Relaxed surfaces of Ta3PC2 (R3m)

Miller indices refer to the conventional cell with roughly a = 3.2 Å, c = 24.9 Å. A slab's termination, or an adsorbate's site, needn't be the most stable one. Unless it was free, the lattice is the bulk crystal's, which may come from another functional.

A (10-17) slab (10 C, 5 P and 15 Ta atoms), relaxed in r2SCAN with the first 6 atoms held:
30
Lattice="3.1939 0 0 -1.5969 10.6967 0 0 0 24.1629" pbc="T T F"
C 1.597 1.754 11.91
Ta 0 3.347 11.862
Ta 0 0.162 11.959
Ta 1.597 7.773 11.981
C 0 9.312 11.973
P 0 5.822 12.301
C -0.001 5.93 7.473
C -0.001 9.143 7.469
P -0.001 2.373 7.556
Ta 1.596 4.488 7.691
Ta 1.596 7.488 7.729
Ta 1.596 10.534 7.667
Ta 1.596 1.689 9.601
C -0.001 0.087 9.741
Ta 0 6.072 9.822
C 1.596 7.62 9.802
Ta -0.001 9.187 9.83
P 1.596 4.137 10.055
Ta 1.597 5.065 14.041
Ta 1.597 1.842 14.078
C 0 3.442 14.102
C 0 0.306 14.218
Ta -0.001 9.473 14.229
P 1.597 7.515 14.544
Ta 0 3.536 16.159
Ta 0 6.592 16.199
Ta 0 0.465 16.319
C 1.597 1.96 16.395
C 1.597 5.113 16.369
P 0 9.216 16.837

A (10-14) slab (10 C, 5 P and 15 Ta atoms), relaxed in r2SCAN with the first 10 atoms held:
30
Lattice="3.1939 0 0 0 9.2934 0 0 0 26.5796" pbc="T T F"
C 1.597 7.745 11.182
Ta 0 0.011 11.513
P 0 2.31 12.528
Ta 1.597 4.282 12.68
C 0 5.779 13.037
Ta 1.597 7.284 13.391
C 0 8.843 13.721
Ta 1.597 1.108 14.052
P 1.597 3.408 15.067
Ta 0 5.38 15.219
P 0 0.169 7.213
Ta 1.597 2.11 7.771
C 0 3.592 7.912
Ta 1.597 5.07 8.485
C 0 6.645 8.655
Ta 1.597 8.15 8.899
P 1.597 1.202 9.964
Ta 0 3.16 10.193
C 1.597 4.691 10.526
Ta 0 6.225 10.883
C 1.597 6.871 15.593
Ta 0 8.379 15.839
C 1.597 0.664 16.239
Ta 0 2.263 16.607
Ta 1.597 6.598 17.69
P 0 4.574 17.765
C 0 7.953 18.154
Ta 1.597 0.2 18.254
C 0 1.651 18.853
Ta 1.597 3.047 18.993
